Relaxed point defects in Sr2Al6O11 (Pnnm)

Each is one defect in a periodic cell, named by the atoms that it adds and removes. Nearby atoms may have rearranged, and its site needn't be the most stable one. Unless it was free, the lattice is the bulk crystal's, which may come from another functional.

One interstitial P atom (Al48O88PSr16, charge -1), loosely relaxed in r2SCAN:
153
Lattice="-4.8827 0 8.404 4.8827 0 8.404 0 21.9361 0" pbc="T T T"
O -0.733 1.037 1.377
O 0.732 20.847 1.369
Al 0.63 6.347 1.718
Al -0.611 15.686 1.728
O 0.096 17.221 2.216
O -0.035 4.754 2.315
Al 0.025 9.255 2.648
Al -0.095 12.612 2.695
O -0.009 14.357 2.659
Al 0.005 21.927 2.798
O 1.586 1.031 2.864
O 0.023 7.517 2.945
O -1.568 20.859 2.876
O -0.823 0.961 4.203
Sr 0.567 3.054 4.189
O -2.089 4.283 4.21
O -0.879 9.742 4.195
Al 2.404 10.981 4.203
O 0.79 12.22 4.196
Sr 2.211 14.362 4.193
O 2.115 17.482 4.2
Sr -0.588 18.904 4.204
O 0.845 20.937 4.206
Al -2.434 21.934 4.199
Sr -2.252 7.565 4.307
O 1.59 1.046 5.543
O -1.568 20.862 5.531
O -3.229 9.959 5.578
O 1.65 9.962 5.568
O -1.759 12.088 5.559
O 3.106 12.104 5.554
Al 0.009 21.933 5.607
Al 0.006 9.369 5.707
Al -0.087 12.635 5.692
O -0.03 14.376 5.706
Al -1.844 4.624 5.913
Al 3.115 4.672 5.876
Al -3.048 17.255 5.924
Al 1.838 17.256 5.924
O -0.025 7.651 6.011
O -0.089 4.685 6.126
O 2.366 6.228 6.242
O 0.1 17.223 6.195
O -2.52 6.16 6.363
O -2.353 15.717 6.417
O 2.533 15.714 6.406
Al 0.669 6.175 6.634
Al -0.614 15.688 6.676
Al -2.396 1.607 6.911
Al 2.503 1.653 6.899
O -2.401 3.334 6.925
O 2.502 3.39 6.893
O -2.439 18.562 6.882
O 2.442 18.566 6.883
Al -2.482 20.303 6.899
Al 2.406 20.309 6.898
O -0.731 1.035 7.032
O 3.938 10.016 7.016
Al -2.488 11.019 6.965
Al 2.374 11.018 6.984
O 0.741 20.86 7.037
O -0.902 10.019 7.054
O -4.068 12.066 7.085
O 0.814 12.098 7.077
Al -4.872 0.009 8.403
Al 0.017 0.007 8.403
O -3.287 1.176 8.403
O 1.605 1.234 8.403
Sr 0.197 3.427 8.402
Sr -4.665 3.514 8.402
O -4.797 6.053 8.403
O 0.551 6.176 8.402
Sr -1.258 7.896 8.403
Sr 2.962 7.929 8.403
P -3.981 8.275 8.402
O -3.363 10.035 8.402
O 1.54 10.039 8.402
Al 4.775 11.049 8.402
Al -0.055 11.054 8.402
O -1.695 11.988 8.402
O 3.202 12.016 8.402
Sr -3.07 14.048 8.402
Sr 1.838 14.063 8.403
O -0.333 15.458 8.402
O 4.542 15.48 8.402
Sr -0.175 18.572 8.402
Sr 4.701 18.566 8.402
O -1.592 20.699 8.402
O 3.292 20.705 8.402
O -4.068 12.066 9.719
O 0.814 12.098 9.727
O -0.731 1.035 9.773
O -0.902 10.019 9.75
O 3.939 10.016 9.788
Al -2.488 11.019 9.839
Al 2.374 11.019 9.82
O 0.741 20.86 9.768
Al -2.396 1.607 9.895
Al 2.503 1.654 9.906
O -2.402 3.334 9.881
O 2.502 3.39 9.912
O -2.438 18.562 9.923
O 2.443 18.566 9.922
Al -2.481 20.303 9.906
Al 2.406 20.309 9.906
Al -0.614 15.689 10.128
Al 0.669 6.175 10.17
O -2.52 6.159 10.441
O -2.353 15.717 10.388
O 2.533 15.714 10.399
O 2.365 6.228 10.563
O 0.1 17.223 10.609
O -0.089 4.685 10.678
O -0.024 7.651 10.795
Al -1.844 4.624 10.892
Al 3.115 4.672 10.929
Al -3.048 17.255 10.881
Al 1.838 17.256 10.88
Al 0.006 9.369 11.097
Al -0.087 12.635 11.112
O -0.031 14.376 11.099
O -3.229 9.959 11.225
O 1.651 9.962 11.237
O -1.759 12.088 11.245
Al 0.009 21.933 11.198
O 1.59 1.046 11.262
O 3.106 12.103 11.25
O -1.568 20.862 11.274
Sr -2.251 7.564 12.497
O -0.823 0.961 12.603
Sr 0.567 3.054 12.615
O -2.089 4.284 12.595
O -0.879 9.742 12.609
Al 2.403 10.981 12.601
O 0.79 12.22 12.608
Sr 2.211 14.362 12.611
O 2.115 17.482 12.604
Sr -0.588 18.904 12.6
O 0.845 20.938 12.599
Al -2.434 21.933 12.606
O 1.586 1.031 13.941
O 0.022 7.518 13.86
O -1.568 20.859 13.928
Al 0.005 21.927 14.007
Al -0.095 12.612 14.109
O -0.009 14.357 14.145
Al 0.024 9.256 14.156
O -0.035 4.754 14.491
O 0.096 17.221 14.587
Al 0.629 6.348 15.087
Al -0.611 15.686 15.076
O -0.733 1.037 15.428
O 0.732 20.847 15.436

One interstitial P atom (Al48O88PSr16, charge +1), loosely relaxed in r2SCAN:
153
Lattice="-4.8827 0 8.404 4.8827 0 8.404 0 21.9361 0" pbc="T T T"
O -0.766 1.048 1.367
O 0.744 20.906 1.37
Al 0.569 6.28 1.707
Al -0.582 15.668 1.731
O -0.118 4.716 2.174
O 0.115 17.211 2.223
O 0.041 7.595 2.722
Al 0.058 9.341 2.695
Al -0.035 12.602 2.694
O 0.025 14.34 2.664
Al -0.015 0.001 2.796
O 1.566 1.114 2.861
O -1.59 20.885 2.869
Al 2.433 0.002 4.199
O -0.849 0.986 4.196
Sr 0.539 3.023 4.189
O -2.06 4.262 4.205
Sr -2.273 7.681 4.227
O -0.83 9.761 4.2
Al -2.436 10.991 4.2
O 0.851 12.194 4.201
Sr 2.256 14.356 4.194
O 2.136 17.496 4.197
Sr -0.571 18.875 4.198
O 0.828 20.967 4.183
O 1.546 1.065 5.512
O -1.592 20.896 5.536
O -3.159 9.911 5.569
O 1.719 9.903 5.568
O -1.701 12.049 5.57
O 3.181 12.041 5.572
Al -0.011 21.926 5.595
Al 0.046 9.37 5.713
Al -0.036 12.614 5.704
O 0.019 14.352 5.723
Al -1.735 4.722 5.841
O -0.048 7.626 5.786
Al 3.04 4.667 5.899
Al -3.026 17.242 5.923
Al 1.855 17.239 5.918
O -0.022 4.756 6.133
O 0.115 17.215 6.179
O -2.576 6.162 6.343
O 2.362 6.233 6.296
O -2.32 15.709 6.411
O 2.563 15.703 6.398
Al 0.648 6.306 6.66
Al -0.581 15.671 6.674
Al -2.397 1.58 6.924
Al 2.45 1.591 6.881
O 2.462 3.35 6.898
O -2.438 18.566 6.884
O 2.451 18.557 6.881
Al -2.488 20.296 6.901
Al 2.395 20.288 6.897
O -0.734 1.06 7.033
O -2.265 3.394 6.982
Al -2.434 10.99 7.002
Al 2.452 10.983 7
O 0.735 20.876 7.024
O -0.858 9.941 7.078
O 4.023 9.908 7.069
O -4.014 12.022 7.071
O 0.877 12.038 7.068
O 1.587 1.214 8.403
O -3.323 1.298 8.403
Sr 4.636 3.282 8.404
Sr 0.358 3.469 8.404
P -2.487 4.478 8.404
O 0.504 6.508 8.402
O -4.579 6.691 8.403
Sr -1.792 7.975 8.405
Sr 3.006 7.983 8.403
O -3.256 9.99 8.402
O 1.61 10.003 8.403
Al -4.872 10.967 8.402
Al 0.009 11.002 8.402
O -1.601 11.981 8.402
O 3.289 11.957 8.402
Sr -3.032 14.015 8.401
Sr 1.871 14.017 8.401
O -0.292 15.477 8.402
O 4.575 15.483 8.403
Sr -0.202 18.505 8.402
Sr 4.671 18.487 8.403
O -1.603 20.728 8.403
O 3.285 20.701 8.403
Al 0 21.923 8.403
Al 4.841 21.905 8.403
O -0.858 9.942 9.727
O 4.023 9.909 9.735
O -4.013 12.023 9.733
O 0.876 12.039 9.737
O -0.735 1.061 9.773
O -2.265 3.394 9.824
Al -2.434 10.99 9.803
Al 2.451 10.983 9.805
O 0.735 20.876 9.782
Al -2.397 1.58 9.883
Al 2.45 1.592 9.925
O 2.461 3.35 9.909
O -2.438 18.567 9.92
O 2.45 18.556 9.922
Al -2.488 20.297 9.904
Al 2.395 20.288 9.909
Al 0.647 6.306 10.145
Al -0.581 15.671 10.131
O -2.321 15.709 10.393
O 2.562 15.703 10.406
O -2.575 6.161 10.464
O 2.361 6.232 10.51
O 0.114 17.215 10.625
O -0.023 4.756 10.674
Al 3.04 4.667 10.908
Al -3.026 17.243 10.88
Al 1.855 17.239 10.886
Al -1.735 4.721 10.967
O -0.051 7.625 11.016
Al 0.045 9.369 11.092
Al -0.036 12.614 11.101
O 0.016 14.352 11.083
O -3.16 9.911 11.235
O 1.718 9.902 11.237
O -1.701 12.049 11.235
O 3.182 12.041 11.232
Al -0.011 21.926 11.21
O 1.546 1.065 11.295
O -1.591 20.896 11.27
Al 2.434 0.002 12.607
O -0.849 0.986 12.61
Sr 0.54 3.022 12.615
O -2.062 4.262 12.603
Sr -2.274 7.682 12.579
O -0.83 9.762 12.605
Al -2.436 10.991 12.604
O 0.851 12.194 12.603
Sr 2.256 14.356 12.61
O 2.136 17.495 12.606
Sr -0.571 18.875 12.607
O 0.828 20.967 12.623
O 1.566 1.113 13.945
O -1.59 20.885 13.937
Al -0.015 0 14.01
O 0.043 7.595 14.082
Al 0.058 9.34 14.11
Al -0.035 12.601 14.11
O 0.028 14.34 14.143
O -0.117 4.715 14.632
O 0.116 17.211 14.582
Al 0.569 6.28 15.099
Al -0.582 15.668 15.074
O -0.766 1.048 15.439
O 0.744 20.906 15.436

One interstitial P atom (Al48O88PSr16, charge +3), loosely relaxed in r2SCAN:
153
Lattice="-4.8827 0 8.404 4.8827 0 8.404 0 21.9361 0" pbc="T T T"
O -0.557 9.877 1.181
O -0.746 1.073 1.37
O 0.702 20.849 1.371
Al 0.523 6.177 1.69
Al -0.59 15.644 1.688
O 0.135 17.164 2.144
O -0.142 4.719 2.379
O 0.018 7.609 2.601
O -1.561 11.849 2.744
Al 0.11 9.312 2.806
Al 0.011 12.661 2.792
O -0.147 14.367 2.814
Al -0.023 21.931 2.8
O 1.551 1.035 2.878
O -1.597 20.894 2.876
O -0.858 0.984 4.205
Sr 0.576 2.979 4.222
O -0.822 9.703 4.237
Al -2.388 10.962 4.164
O 0.945 12.216 4.245
O 2.149 17.346 4.215
Sr -0.628 18.935 4.196
O 0.809 20.938 4.205
Al 2.418 21.929 4.201
O -2.253 4.585 4.261
Sr -2.171 7.367 4.261
Sr 2.264 14.576 4.265
O 1.552 1.034 5.537
O -1.623 12.06 5.506
O -1.598 20.885 5.531
O 1.747 9.869 5.613
O -3.166 10 5.583
Al -0.025 21.929 5.606
Al 0.064 9.3 5.749
Al 0.02 12.663 5.709
O -0.062 7.573 5.826
O 0.104 14.373 5.811
Al 3.004 4.641 5.858
Al -3.03 17.249 5.926
Al -1.948 4.647 5.99
Al 1.871 17.284 5.96
O -0.202 4.672 6.201
O 0.132 17.252 6.203
O 2.289 6.194 6.359
O -2.305 15.69 6.386
O -2.599 6.213 6.549
O 2.546 15.744 6.523
Al 0.556 6.156 6.64
Al -0.565 15.733 6.669
O 2.398 3.357 6.833
O -2.413 18.568 6.847
Al -2.44 1.589 6.904
Al 2.468 1.61 6.892
O -2.547 3.329 6.906
Al -2.341 11.092 6.897
O 2.491 18.605 6.865
Al -2.508 20.31 6.892
Al 2.382 20.341 6.897
O -0.758 1.072 7.038
Al 2.371 10.997 7.004
O -3.925 12.199 7.027
O 0.704 20.863 7.039
O -0.872 9.93 7.083
O 0.859 12.009 7.086
O -3.317 1.169 8.403
O 1.583 1.221 8.403
Sr -4.76 3.319 8.402
Sr 0.121 3.272 8.402
O -4.865 6.117 8.402
O 0.401 6.431 8.403
Sr 2.734 7.488 8.404
Sr -1.671 7.762 8.404
P -4.613 9.114 8.402
O -3.332 10.049 8.4
O 1.691 9.965 8.402
Al -0.005 10.967 8.402
Al -4.846 11.646 8.402
O -1.631 11.938 8.402
O 3.23 11.987 8.402
Sr 1.798 14.18 8.401
Sr -2.798 14.258 8.402
O 4.622 15.198 8.402
O -0.38 15.442 8.402
Sr -0.19 18.636 8.402
Sr 4.682 18.637 8.402
O -1.63 20.718 8.402
O 3.258 20.754 8.403
Al -0.03 21.929 8.403
Al 4.863 21.932 8.403
O -0.871 9.93 9.721
O 0.859 12.01 9.717
O -0.758 1.072 9.768
Al 2.371 10.999 9.8
O -3.924 12.199 9.777
O 0.704 20.863 9.767
Al -2.441 1.589 9.902
Al 2.468 1.61 9.913
O -2.55 3.328 9.901
Al -2.34 11.093 9.907
O 2.493 18.605 9.941
Al -2.508 20.31 9.912
Al 2.382 20.341 9.908
O 2.398 3.357 9.973
O -2.413 18.568 9.957
Al -0.565 15.734 10.136
Al 0.554 6.155 10.166
O -2.601 6.213 10.258
O 2.546 15.743 10.281
O 2.286 6.193 10.449
O -2.305 15.69 10.418
O -0.204 4.671 10.603
O 0.132 17.252 10.601
Al -1.949 4.646 10.817
Al 1.871 17.284 10.845
Al 3.003 4.64 10.949
Al -3.03 17.249 10.878
O -0.064 7.574 10.976
O 0.104 14.374 10.994
Al 0.064 9.301 11.055
Al 0.021 12.664 11.094
O 1.747 9.869 11.19
O -3.165 10 11.22
Al -0.025 21.929 11.199
O 1.552 1.035 11.269
O -1.623 12.06 11.298
O -1.598 20.885 11.274
O -2.254 4.588 12.546
Sr -2.172 7.368 12.546
Sr 2.264 14.578 12.54
O -0.858 0.984 12.601
Sr 0.576 2.979 12.583
O -0.822 9.704 12.567
Al -2.388 10.962 12.64
O 0.946 12.216 12.557
O 2.148 17.346 12.589
Sr -0.627 18.935 12.608
O 0.809 20.939 12.601
Al 2.418 21.929 12.605
O 1.551 1.035 13.928
O -1.596 20.893 13.93
Al 0.109 9.312 13.996
Al 0.012 12.661 14.011
O -0.148 14.367 13.989
Al -0.023 21.931 14.005
O -1.562 11.85 14.06
O 0.022 7.609 14.201
O -0.141 4.718 14.426
O 0.135 17.164 14.66
Al 0.524 6.177 15.115
Al -0.59 15.644 15.115
O -0.746 1.072 15.435
O 0.702 20.849 15.434
O -0.558 9.876 15.621

One interstitial P atom (Al48O88PSr16, charge +5), loosely relaxed in r2SCAN:
153
Lattice="-4.8827 0 8.404 4.8827 0 8.404 0 21.9361 0" pbc="T T T"
O -0.681 1.07 1.335
O 0.776 20.885 1.34
O -0.843 8.616 1.538
P -0.644 7.106 1.573
Al -0.504 15.644 1.641
O 0.387 11.272 1.666
O 0.165 17.162 2.179
O 0.294 14.19 2.264
O -0.018 4.284 2.418
Al 1.258 5.368 2.694
Al 0.1 9.773 2.672
Al -0.11 12.615 2.746
O 0.237 6.864 2.8
O -1.541 20.903 2.816
Al 0.051 21.918 2.761
O 1.617 1.112 2.882
O -0.826 9.717 4.146
Sr 2.239 14.58 4.103
Sr -0.588 18.853 4.067
O 0.876 20.901 4.133
O -0.804 0.919 4.199
O -2.226 4.776 4.231
O 0.784 12.089 4.205
O 2.183 17.378 4.16
Al -2.396 21.856 4.173
Al 2.438 10.961 4.255
Sr 0.555 2.778 4.505
Sr -2.408 7.644 4.477
O 1.623 0.896 5.529
O -0.098 14.402 5.487
O -1.532 20.801 5.499
O -3.193 9.943 5.573
O 3.151 12.038 5.605
O -1.75 12.066 5.595
Al 0.036 21.802 5.573
Al -0.011 9.399 5.702
O 1.715 9.85 5.671
Al -0.086 12.688 5.67
Al 2.844 4.717 5.778
O -0.286 7.673 5.926
Al -3.042 17.282 5.896
Al 1.834 17.274 5.885
Al -2.045 4.731 6.009
O 2.1 6.267 6.125
O 0.091 17.221 6.117
O -0.335 4.766 6.37
O -2.362 15.727 6.41
O 2.505 15.71 6.38
O 2.24 3.302 6.545
O -2.798 6.23 6.646
Al -0.605 15.689 6.58
O -2.714 3.293 6.662
Al 0.439 6.273 6.672
Al 2.524 1.559 6.836
Al -2.378 1.564 6.892
O 2.416 18.542 6.903
O -2.465 18.552 6.913
Al -2.466 20.284 6.874
Al 2.426 20.274 6.865
O -0.675 1.114 6.994
Al -2.45 11.043 7.01
Al 2.379 11.148 7.041
O 0.753 20.837 7.019
O -0.871 10.03 7.076
O 3.984 10.039 7.129
O -4.04 12.129 7.107
O 0.817 12.152 7.072
Sr 2.555 8.172 7.668
Sr -1.801 7.943 8.341
O -0.315 15.323 8.304
O 4.551 15.488 8.308
Sr 4.732 18.546 8.345
Sr -0.164 18.575 8.315
O 1.673 1.225 8.364
O -3.21 1.256 8.434
Sr -4.737 3.173 8.399
Sr 0.242 3.219 8.387
O 0.555 6.685 8.415
O -3.324 9.979 8.374
Al -0.074 11.104 8.395
Sr -2.957 14.267 8.355
Sr 1.933 14.258 8.357
O 3.317 20.728 8.358
O -1.568 20.752 8.357
Al -4.871 21.891 8.384
Al 0.027 21.894 8.374
O 1.579 10.183 8.465
O -1.749 11.945 8.499
O 3.288 11.981 8.524
O 4.743 6.598 8.632
O -0.64 1.061 9.74
O -0.83 9.854 9.733
O 0.692 12.198 9.723
O 0.792 20.864 9.741
O 2.528 3.37 9.833
Al -2.406 10.809 9.841
Al -2.296 1.617 9.932
Al 2.531 1.578 9.891
O -2.071 3.391 9.882
Al 2.208 11.296 9.852
O -2.335 18.61 9.949
Al -2.441 20.332 9.868
Al 2.451 20.281 9.867
Al -0.58 15.697 10.028
O 2.609 18.555 9.954
Al 0.865 6.421 10.094
O -2.28 6.129 10.244
O 2.86 6.361 10.278
O -2.309 15.779 10.253
O 2.65 15.63 10.402
O 0.227 17.18 10.453
Al -1.36 4.682 10.738
O 0.341 4.876 10.69
Al 1.941 17.219 10.818
Al -2.991 17.288 10.826
Al 3.123 4.481 10.992
Al 0.154 9.42 11.102
Al -0.201 12.698 11.131
O -0.168 14.41 11.144
O 0.407 7.674 11.191
O 1.757 10.1 11.194
O -1.818 11.945 11.221
O -1.533 20.928 11.222
Al 0.059 21.922 11.169
O 1.624 1.089 11.284
O -3.064 9.651 11.317
O 3.078 12.175 11.271
O -2.373 4.74 12.336
Sr -2.031 7.633 12.471
Sr -0.558 18.858 12.455
O 0.871 20.912 12.549
O -0.787 0.967 12.61
O -0.783 9.766 12.611
Al 2.319 11.134 12.63
O 0.738 12.222 12.61
Sr 2.086 14.563 12.617
O 2.142 17.384 12.565
Al -2.393 21.875 12.572
Sr 0.714 2.841 12.834
O 1.641 0.922 13.939
O -1.523 20.822 13.903
Al 0.042 21.84 13.979
Al -0.092 12.701 14.118
O -0.056 14.403 14.076
Al 0.02 9.447 14.165
O -0.187 7.714 14.348
O 0.091 17.255 14.497
O -0.357 4.838 14.627
Al -0.629 15.755 15.008
Al 0.356 6.305 15.196
O -0.668 1.115 15.41
O 0.758 20.865 15.428
Al 0.011 11.078 16.685

One interstitial P atom (Al48O88PSr16, charge -2, atomic moments summing to 0.6 μB), loosely relaxed in r2SCAN:
153
Lattice="-4.8827 0 8.404 4.8827 0 8.404 0 21.9361 0" pbc="T T T"
Al 0.001 11.014 0.012
O 0.656 20.739 1.337
Al 0.663 6.299 1.706
Al -0.599 15.656 1.714
O -0.096 4.763 2.099
O 0.099 17.193 2.19
O 1.546 0.885 2.749
O -0.056 7.605 2.658
Al 0.036 9.335 2.706
Al -0.041 12.619 2.707
O 0.006 14.36 2.691
Al -0.03 21.879 2.772
O -1.616 20.826 2.862
O -2.081 4.881 4.117
Sr -2.249 7.494 4.126
Al 2.407 21.888 4.142
O -0.858 0.928 4.168
Sr 0.717 3.052 4.163
O -0.852 9.774 4.208
Al -2.434 10.976 4.213
Al 2.445 10.977 4.212
O 0.845 12.217 4.208
Sr 2.257 14.366 4.2
O 2.111 17.391 4.194
Sr -0.619 18.881 4.176
O 0.802 20.881 4.192
O 1.543 1.001 5.483
O -1.582 20.789 5.503
O -3.194 9.938 5.586
O 1.695 9.964 5.592
O -1.709 12.049 5.583
O 3.166 12.079 5.576
Al -0.046 21.91 5.581
O 0.097 7.629 5.689
Al 0.039 9.355 5.709
Al -0.045 12.611 5.709
O -0.015 14.35 5.712
Al -1.835 4.761 5.884
Al -3.052 17.222 5.927
Al 1.822 17.216 5.923
Al 3.027 4.817 6.028
O -2.581 3.204 6.057
O -0.086 4.787 6.182
O 0.086 17.184 6.188
O -2.545 6.341 6.345
O -2.353 15.682 6.429
O 2.536 15.685 6.425
Al 0.546 6.329 6.749
O 2.298 6.252 6.72
Al -0.614 15.655 6.68
Al 2.445 1.568 6.847
O 2.468 3.316 6.75
Al -2.438 1.68 6.904
O -2.438 18.537 6.865
O 2.402 18.532 6.878
Al -2.525 20.29 6.874
Al 2.355 20.277 6.882
O -0.783 1.014 6.996
Al -2.443 10.978 7.011
Al 2.439 11.006 7.011
O 0.701 20.855 7.027
O -0.866 9.931 7.079
O 4.024 9.992 7.076
O -4.01 12.071 7.082
O 0.858 12.06 7.085
Al -0.062 0.014 8.385
O -3.369 1.145 8.388
O 1.584 1.233 8.389
Sr 4.697 3.24 8.383
Sr 0.445 3.533 8.428
O 0.186 6.629 8.443
O -4.44 6.804 8.435
Sr -1.97 7.881 8.429
Sr 3.079 7.956 8.421
O -3.282 10.032 8.414
O 1.619 10.033 8.415
Al -0.001 10.973 8.416
O -1.601 11.967 8.416
O 3.277 12.007 8.417
Sr -3.013 14.016 8.407
Sr 1.855 14.024 8.403
O -0.332 15.399 8.399
O 4.559 15.402 8.399
Sr -0.219 18.588 8.389
Sr 4.675 18.576 8.392
O -1.643 20.681 8.381
O 3.233 20.666 8.385
P -2.321 4.004 8.557
O -4.007 12.071 9.742
O 0.86 12.064 9.738
O 0.704 20.842 9.738
O -0.774 0.999 9.77
O 4.085 0.968 9.753
O -0.862 9.929 9.76
O 4.028 9.986 9.76
Al -2.442 10.979 9.819
Al 2.441 11.01 9.819
Al 2.449 1.571 9.93
Al -2.391 1.786 9.884
O -2.434 18.545 9.925
O 2.432 18.534 9.931
Al -2.526 20.303 9.89
Al 2.361 20.278 9.892
O 2.507 3.322 10
Al 0.6 6.346 10.127
Al -0.608 15.657 10.118
O 2.357 6.247 10.164
O -2.346 15.687 10.372
O 2.542 15.68 10.373
O -2.508 6.392 10.515
O 0.097 17.189 10.594
O -0.005 4.825 10.739
Al 3.062 4.774 10.819
Al -3.047 17.229 10.863
Al 1.832 17.215 10.869
O -2.257 3.132 11.047
Al -1.768 4.807 10.987
Al 0.052 9.365 11.133
Al -0.045 12.615 11.113
O -0.011 14.355 11.094
O 0.165 7.647 11.187
O -3.193 9.942 11.243
O 1.702 9.982 11.237
O -1.708 12.054 11.247
Al -0.047 21.904 11.183
O 1.537 1.009 11.29
O 3.171 12.085 11.256
O -1.589 20.796 11.264
O -0.85 0.901 12.613
Sr 0.61 3.028 12.647
O -0.851 9.784 12.627
O 0.844 12.22 12.615
Sr 2.256 14.365 12.606
O 2.114 17.382 12.599
Sr -0.622 18.875 12.581
O 0.806 20.858 12.562
Al 2.409 21.878 12.615
O -2.113 5.02 12.743
Sr -2.283 7.532 12.728
O -1.623 20.805 13.905
O 1.553 0.844 14.002
Al -0.035 21.846 13.991
Al 0.032 9.342 14.13
Al -0.045 12.617 14.115
O -0.006 14.357 14.112
O -0.089 7.619 14.217
O 0.093 17.193 14.598
O -0.146 4.795 14.783
Al -0.605 15.658 15.085
Al 0.629 6.317 15.158
O -0.795 0.965 15.413
O 0.657 20.733 15.43
Al -0.006 21.885 16.789

One interstitial P atom (Al48O88PSr16, atomic moments summing to 0.6 μB), loosely relaxed in r2SCAN:
153
Lattice="-4.8827 0 8.404 4.8827 0 8.404 0 21.9361 0" pbc="T T T"
O -0.733 1.061 1.373
O 0.728 20.863 1.37
Al 0.593 6.306 1.724
Al -0.609 15.677 1.723
O 0.1 17.212 2.203
O -0.049 4.732 2.301
Al 0.029 9.257 2.672
Al -0.081 12.61 2.705
O -0.018 14.348 2.673
Al 0.003 0.004 2.797
O 1.582 1.047 2.868
O 0.014 7.514 2.901
O -1.572 20.88 2.874
Al -2.437 0.007 4.2
O -0.827 0.977 4.203
Sr 0.584 3.049 4.207
O -2.119 4.38 4.23
O -0.869 9.728 4.198
Al 2.411 10.973 4.21
O 0.816 12.207 4.2
Sr 2.218 14.397 4.2
O 2.121 17.458 4.2
Sr -0.594 18.923 4.199
O 0.839 20.95 4.205
Sr -2.244 7.522 4.314
O 1.585 1.054 5.541
O -1.573 20.88 5.533
Al 0.005 0.005 5.607
O 1.664 9.927 5.569
O -3.223 9.956 5.576
O -1.738 12.078 5.551
O 3.134 12.052 5.572
Al 0.011 9.354 5.71
Al -0.067 12.633 5.691
O -0.012 14.368 5.717
Al -1.864 4.647 5.945
Al 3.1 4.673 5.869
Al -3.045 17.257 5.926
Al 1.841 17.261 5.928
O -0.046 7.634 5.997
O -0.111 4.697 6.16
O 0.103 17.222 6.203
O 2.375 6.236 6.262
O -2.347 15.716 6.419
O 2.535 15.717 6.421
O -2.542 6.178 6.451
Al 0.675 6.177 6.632
Al -0.606 15.687 6.678
Al -2.401 1.613 6.91
Al 2.497 1.656 6.898
O -2.423 3.342 6.928
O 2.466 3.396 6.869
Al -2.466 11.035 6.94
O -2.438 18.572 6.874
O 2.448 18.579 6.873
Al -2.487 20.313 6.898
Al 2.402 20.322 6.898
O -0.732 1.054 7.034
Al 2.38 10.979 6.985
O 0.736 20.871 7.037
O -0.908 9.988 7.06
O 3.971 9.958 7.05
O -4.063 12.05 7.082
O 0.817 12.056 7.073
Al -4.877 0.016 8.402
Al 0.009 0.01 8.403
O -3.291 1.187 8.403
O 1.605 1.243 8.403
Sr 0.181 3.387 8.403
Sr -4.674 3.47 8.403
O -4.829 6.148 8.403
O 0.593 6.258 8.403
Sr -1.252 7.836 8.402
Sr 2.917 7.849 8.402
P -3.924 8.411 8.403
O -3.347 10.035 8.402
O 1.54 9.993 8.402
Al -0.051 11.03 8.402
Al 4.77 11.087 8.402
O -1.693 11.964 8.402
O 3.189 11.98 8.402
Sr -3.04 14.072 8.402
Sr 1.837 14.061 8.402
O -0.339 15.432 8.402
O 4.548 15.433 8.402
Sr -0.179 18.594 8.402
Sr 4.698 18.589 8.402
O -1.597 20.712 8.402
O 3.287 20.721 8.403
O -0.908 9.988 9.745
O -4.063 12.05 9.722
O 0.818 12.057 9.731
O -0.732 1.054 9.771
O 3.971 9.958 9.754
Al 2.38 10.979 9.819
O 0.736 20.871 9.768
Al -2.401 1.613 9.896
Al 2.497 1.657 9.908
O -2.421 3.342 9.877
O 2.467 3.397 9.936
Al -2.466 11.035 9.864
O -2.439 18.572 9.929
O 2.448 18.579 9.93
Al -2.487 20.313 9.907
Al 2.402 20.322 9.907
Al -0.607 15.687 10.127
Al 0.675 6.176 10.174
O -2.541 6.178 10.352
O -2.348 15.715 10.384
O 2.534 15.717 10.383
O 2.375 6.236 10.544
O -0.11 4.696 10.647
O 0.103 17.222 10.601
O -0.046 7.634 10.809
Al -1.864 4.646 10.861
Al 3.1 4.673 10.936
Al -3.046 17.257 10.878
Al 1.841 17.261 10.875
Al 0.011 9.354 11.094
Al -0.067 12.633 11.112
O -0.013 14.368 11.088
Al 0.005 0.005 11.198
O 1.664 9.927 11.235
O -3.223 9.956 11.228
O 3.134 12.052 11.232
O 1.585 1.054 11.264
O -1.738 12.078 11.253
O -1.573 20.88 11.272
Sr -2.243 7.522 12.491
Al -2.437 0.007 12.605
O -0.827 0.977 12.602
Sr 0.584 3.049 12.6
O -2.12 4.379 12.575
O -0.87 9.729 12.606
Al 2.411 10.973 12.594
O 0.815 12.208 12.604
Sr 2.218 14.397 12.604
O 2.121 17.458 12.603
Sr -0.594 18.923 12.604
O 0.839 20.95 12.6
O 1.582 1.047 13.937
O 0.012 7.515 13.905
O -1.572 20.88 13.931
Al 0.003 0.004 14.008
Al 0.029 9.258 14.132
Al -0.08 12.61 14.099
O -0.016 14.349 14.132
O -0.05 4.732 14.505
O 0.1 17.212 14.6
Al 0.592 6.306 15.081
Al -0.608 15.677 15.081
O -0.733 1.061 15.431
O 0.729 20.863 15.435
